Relaxed crystal structures

V2GaSn2 (Cmce), relaxed in PBE:
{"group": "Cmce", "cell": {"a": 5.627, "b": 18.836, "c": 6.765}, "sites": [["V", "8e", 0.25, 0.1581, 0.25], ["V", "8f", 0, 0.0739, 0.5264], ["Ga", "8e", 0.25, 0.0174, 0.25], ["Sn", "8f", 0, 0.1112, 0.9219], ["Sn", "8f", 0, 0.2219, 0.5767]]}

V3Sn (Pm-3n), relaxed in PBE:
{"group": "Pm-3n", "cell": {"a": 4.962}, "sites": [["V", "6c", 0.25, 0, 0.5], ["Sn", "2a", 0, 0, 0]]}

V6GaSn (Pm-3), relaxed in PBE:
{"group": "Pm-3", "cell": {"a": 4.879}, "sites": [["V", "6f", 0.2382, 0, 0.5], ["Ga", "1a", 0, 0, 0], ["Sn", "1b", 0.5, 0.5, 0.5]]}

V7Ga (Pm-3), relaxed in PBE:
{"group": "Pm-3", "cell": {"a": 4.774}, "sites": [["V", "6f", 0.2561, 0, 0.5], ["Ga", "1a", 0, 0, 0], ["V", "1b", 0.5, 0.5, 0.5]]}

V13Ga3 (Fm-3), relaxed in PBE:
{"group": "Fm-3", "cell": {"a": 9.557}, "sites": [["V", "48h", 0, 0.2477, 0.1227], ["V", "4a", 0, 0, 0], ["Ga", "4b", 0.5, 0.5, 0.5], ["Ga", "8c", 0.25, 0.25, 0.25]]}

V6GaSn (F4132), relaxed in PBE:
{"group": "F4_132", "cell": {"a": 9.763}, "sites": [["V", "48g", 0.125, 0.0091, 0.2409], ["Ga", "8a", 0, 0, 0], ["Sn", "8b", 0.5, 0.5, 0.5]]}

V6GaSn (Pmna), relaxed in PBE:
{"group": "Pmna", "cell": {"a": 4.895, "b": 6.834, "c": 6.942}, "sites": [["V", "4g", 0.25, 0.233, 0.25], ["V", "4h", 0, 0.3661, 0.8788], ["V", "4h", 0, 0.1103, 0.6306], ["Ga", "2a", 0, 0, 0], ["Sn", "2c", 0.5, 0.5, 0]]}

V2Ga5 (P4/mbm), relaxed in PBE:
{"group": "P4/mbm", "cell": {"a": 8.992, "c": 2.679}, "sites": [["V", "4h", 0.1793, 0.6793, 0.5], ["Ga", "2d", 0, 0.5, 0], ["Ga", "8i", 0.0619, 0.2066, 0]]}

V7Ga (Im-3m), relaxed in PBE:
{"group": "Im-3m", "cell": {"a": 6.007}, "sites": [["Ga", "2a", 0, 0, 0], ["V", "6b", 0, 0.5, 0.5], ["V", "8c", 0.25, 0.25, 0.25]]}
